Relaxed surfaces of GaSn2Sb (P3m1)

Miller indices refer to the conventional cell with roughly a = 4.5 Å, c = 7.3 Å. A slab's termination, or an adsorbate's site, needn't be the most stable one. Unless it was free, the lattice is the bulk crystal's, which may come from another functional.

A (10-10) slab (4 Ga, 4 Sb and 8 Sn atoms), relaxed in r2SCAN+rVV10 with the first 8 atoms held:
16
Lattice="4.4635 0 0 0 7.3578 0 0 0 27.1649" pbc="T T F"
Ga 0 0.007 11.005
Sn 0 2.659 11.005
Sn 2.232 3.686 12.294
Sb 2.232 6.52 12.294
Ga 2.232 0.007 14.871
Sn 2.232 2.659 14.871
Sn 0 3.686 16.159
Sb 0 6.52 16.159
Sn 2.232 2.851 6.639
Ga 2.232 0.48 7.809
Sn 0 3.547 8.331
Sb 0 6.439 8.498
Ga 0 7.251 18.72
Sn 0 2.566 18.806
Sn 2.232 3.99 19.6
Sb 2.232 6.682 20.112

A (11-20) slab (7 Ga, 7 Sb and 14 Sn atoms), relaxed in r2SCAN+rVV10:
28
Lattice="7.3578 0 0 0 7.7309 0 0 0 27.6704" pbc="T T F"
Sn 2.696 5.471 6.538
Sb 6.463 2.564 7.228
Sn 3.748 3.08 7.589
Ga 0.376 4.839 7.735
Sn 3.652 6.264 9.177
Sn 2.592 1.169 9.287
Ga 7.291 1.313 9.432
Sb 6.475 6.459 9.466
Sn 2.632 5.108 11.542
Sn 3.646 2.496 11.557
Ga 7.328 5.126 11.643
Sb 6.48 2.56 11.656
Sn 2.627 1.227 13.835
Ga 7.333 1.259 13.835
Sn 3.656 6.361 13.835
Sb 6.491 6.423 13.835
Sb 6.48 2.56 16.014
Ga 7.328 5.126 16.027
Sn 3.646 2.496 16.114
Sn 2.632 5.108 16.128
Ga 7.291 1.313 18.239
Sb 6.475 6.459 18.204
Sn 2.592 1.169 18.384
Sn 3.652 6.264 18.494
Ga 0.376 4.839 19.936
Sn 3.748 3.08 20.082
Sb 6.463 2.564 20.442
Sn 2.696 5.471 21.133

A (10-12) slab (6 Ga, 6 Sb and 12 Sn atoms), relaxed in r2SCAN+rVV10 with the first 10 atoms held:
24
Lattice="4.4635 0 0 0 10.6726 0 0 0 29.2367" pbc="T T F"
Sn 2.232 8.547 11.437
Sn 2.232 5.972 12.47
Ga 0 1.344 13.214
Sb 2.232 10.501 13.49
Sn 0 5.747 14.102
Sn 0 3.172 15.135
Ga 2.232 9.217 15.878
Sb 0 7.701 16.155
Sn 2.232 2.947 16.767
Sn 2.232 0.372 17.8
Sn 2.232 2.022 6.917
Sb 2.232 4.839 8.171
Sn 0 0.936 8.494
Ga 0 6.348 8.596
Sn 0 8.894 9.685
Ga 2.232 4.008 10.717
Sb 0 2.52 10.882
Ga 0 6.604 18.544
Sb 2.232 5.086 18.576
Sn 0 0.287 19.572
Sn 0 8.23 20.716
Ga 2.232 3.746 20.891
Sn 2.232 6.589 21.482
Sb 0 2.402 21.595

A (11-21) slab (7 Ga, 7 Sb and 14 Sn atoms), relaxed in r2SCAN+rVV10 with the first 12 atoms held:
28
Lattice="7.7309 0 0 3.8655 7.6888 0 0 0 28.9315" pbc="T T F"
Sn 1.288 1.584 11.411
Sb 9.019 4.296 12.234
Ga 6.442 5.105 12.479
Sn 6.442 7.642 13.249
Sn 5.154 0.936 13.547
Sb 5.154 3.648 14.37
Ga 2.577 4.457 14.615
Sn 10.308 6.995 15.385
Sn 1.288 0.289 15.683
Sb 9.019 3 16.505
Ga 6.442 3.809 16.75
Sn 6.442 6.347 17.52
Sn 8.064 2.664 7.517
Sb 8.952 5.341 7.981
Sn 2.624 1.404 8.877
Ga 6.799 6.472 8.91
Sn 5.395 2.355 9
Sb 5.049 4.922 10.187
Ga 10.2 5.741 10.322
Sn 6.371 0.627 11.027
Sn 9.087 7.304 17.883
Sb 5.146 2.362 18.582
Ga 2.571 3.145 18.889
Sn 10.134 5.613 19.885
Sn 5.087 6.739 20.014
Ga 7.13 3.08 20.2
Sb 1.49 1.696 20.852
Sn 7.455 5.491 21.237

A (10-13) slab (14 Ga, 14 Sb and 28 Sn atoms), relaxed in r2SCAN+rVV10 with the first 20 atoms held:
56
Lattice="4.4635 0 0 0 27.4674 0 0 0 28.7995" pbc="T T F"
Sn 0 1.015 11.473
Sn 2.232 14.748 11.473
Sn 2.232 0.477 13.031
Sn 0 14.211 13.031
Sb 0 5.259 13.353
Ga 2.232 6.8 13.376
Sb 2.232 18.993 13.353
Ga 0 20.533 13.376
Sn 0 11.484 13.544
Sn 2.232 25.218 13.544
Sn 2.232 10.947 15.102
Sn 0 24.68 15.102
Sb 2.232 1.995 15.424
Ga 0 3.536 15.447
Sb 0 15.729 15.424
Ga 2.232 17.269 15.447
Sn 2.232 8.221 15.615
Sn 0 21.954 15.615
Sn 0 7.683 17.173
Sn 2.232 21.417 17.173
Sb 0 0.962 7.158
Sn 0 8.764 7.295
Sn 2.232 22.735 7.448
Ga 2.232 2.26 7.849
Sn 2.232 7.403 8.686
Sn 0 21.087 8.807
Sn 0 18.135 8.899
Sb 0 11.218 9.1
Sn 2.232 4.565 9.244
Sb 2.232 25.185 9.164
Ga 0 26.793 9.305
Ga 2.232 12.57 9.832
Sn 2.232 17.639 10.754
Sn 0 3.829 10.866
Sb 2.232 8.432 11.334
Ga 0 9.912 11.446
Sb 0 22.247 11.377
Ga 2.232 23.759 11.382
Sb 2.232 12.662 17.305
Sb 0 26.351 17.35
Ga 2.232 0.385 17.503
Ga 0 14.145 17.519
Sn 0 4.806 17.828
Sn 2.232 18.58 17.781
Sn 2.232 3.502 19.06
Ga 2.232 10.764 19.241
Sn 0 17.963 19.416
Sb 2.232 23.405 19.373
Sb 0 9.319 19.606
Ga 0 24.986 19.668
Sn 0 15.116 20.018
Sn 2.232 0.914 20.161
Sn 2.232 13.353 20.445
Ga 2.232 21.102 20.622
Sb 0 19.906 21.505
Sn 0 27.042 21.529
